Relaxed structures from a DFT study of the aqueous cleavage of the Si-Si bond of Si(OH)-Si across the dimer of a nine-atom cage cut from Si(100) and capped with H (a cluster model of silicon) by OH⁻; 3 further explicit waters

They can include metastable forms and fragments. Learned potentials proposed many of the starting structures.

The reactants' complex (21 H, 5 O and 9 Si atoms, charge -1, singlet), relaxed in B3LYP-D4 in a continuum of water:
35
pbc="F F F"
O -1.388 0.716 1.429
Si -0.267 0.068 0.457
Si 1.345 -1.308 1.516
Si 2.059 -2.713 -0.227
Si 3.142 -1.433 -1.875
Si 1.798 0.36 -2.585
Si 1.082 1.614 -0.73
Si -0.277 -0.476 -3.299
Si -1.12 -1.343 -1.282
Si -0.029 -3.411 -1.042
O -0.456 4.2 2.285
O -2.425 3.022 0.645
O -0.359 1.733 3.642
O -3.515 -0.788 1.96
H -1.144 3.916 1.644
H 0.742 -2.149 2.592
H 2.468 -0.542 2.13
H 2.941 -3.834 0.209
H 3.477 -2.298 -3.042
H 4.428 -0.908 -1.332
H 2.515 1.155 -3.623
H 2.216 2.154 0.073
H 0.296 2.78 -1.23
H -1.116 0.646 -3.809
H -0.177 -1.496 -4.38
H -2.606 -1.468 -1.283
H -0.697 -4.273 -0.026
H 0.05 -4.185 -2.313
H -0.355 3.407 2.857
H -2.241 3.105 -0.302
H -2.059 2.122 0.902
H -0.787 1.307 2.838
H -1.014 1.654 4.351
H -3.813 -1.111 1.097
H -2.715 -0.223 1.753

The products' complex (21 H, 5 O and 9 Si atoms, charge -1, singlet), relaxed in B3LYP-D4 in a continuum of water:
35
pbc="F F F"
O -2.324 -1.656 -1.834
Si -1.144 -0.917 -0.899
Si -1.284 1.409 -1.359
Si 0.643 2.635 -0.809
Si 2.517 1.658 -1.829
Si 2.764 -0.552 -1.081
Si 0.884 -1.79 -1.749
Si 3.178 -0.499 1.23
Si 1.623 0.724 2.5
Si 1.075 2.775 1.494
O -3.667 -0.6 1.609
O -1.304 -1.178 0.672
O 0.139 -3.038 1.85
O -4.768 -0.793 -0.882
H -3.245 -1.381 -1.598
H -2.443 2.019 -0.638
H -1.519 1.662 -2.814
H 0.505 4.037 -1.31
H 2.355 1.671 -3.311
H 3.742 2.446 -1.509
H 3.984 -1.135 -1.719
H 1.073 -3.215 -1.342
H 0.891 -1.769 -3.243
H 4.5 0.17 1.412
H 3.309 -1.878 1.777
H 2.23 1.001 3.834
H -0.088 3.379 2.206
H 2.233 3.696 1.685
H -3.945 -1.326 2.186
H -4.467 -0.685 0.058
H 0.283 -3.725 1.184
H 0.39 -0.068 2.73
H -0.416 -2.338 1.384
H -2.732 -0.843 1.299
H -4.971 0.105 -1.185

An intermediate (21 H, 5 O and 9 Si atoms, charge -1, singlet), relaxed in B3LYP-D4 in a continuum of water:
35
pbc="F F F"
O 0.574 -3.001 0.756
Si 0.601 -1.376 0.473
Si 2.002 -0.413 2.112
Si 1.82 1.924 2.266
Si -0.44 2.432 2.632
Si -1.657 1.848 0.716
Si -1.594 -0.492 0.513
Si -0.699 2.901 -1.157
Si 1.456 2.043 -1.572
Si 2.535 2.99 0.295
O -1.589 -4.369 -0.002
O 1.266 -1.171 -1.047
O 0.204 -2.429 -3.238
O -2.231 -3.359 -2.444
H -0.229 -3.52 0.469
H 3.417 -0.808 1.841
H 1.633 -1.006 3.432
H 2.612 2.358 3.458
H -0.588 3.894 2.896
H -0.961 1.722 3.837
H -3.086 2.249 0.91
H -2.32 -1.096 1.67
H -2.323 -0.911 -0.719
H -1.633 2.616 -2.295
H -0.859 4.374 -0.913
H 1.902 3.035 -2.634
H 2.384 4.461 0.558
H 4.018 2.779 0.24
H -2.324 -4.171 0.599
H -2.789 -2.581 -2.29
H 1.397 -0.213 -1.336
H -1.872 -4.011 -0.885
H 0.137 -1.745 -3.922
H -1.367 -2.987 -2.76
H 0.602 -1.969 -2.458
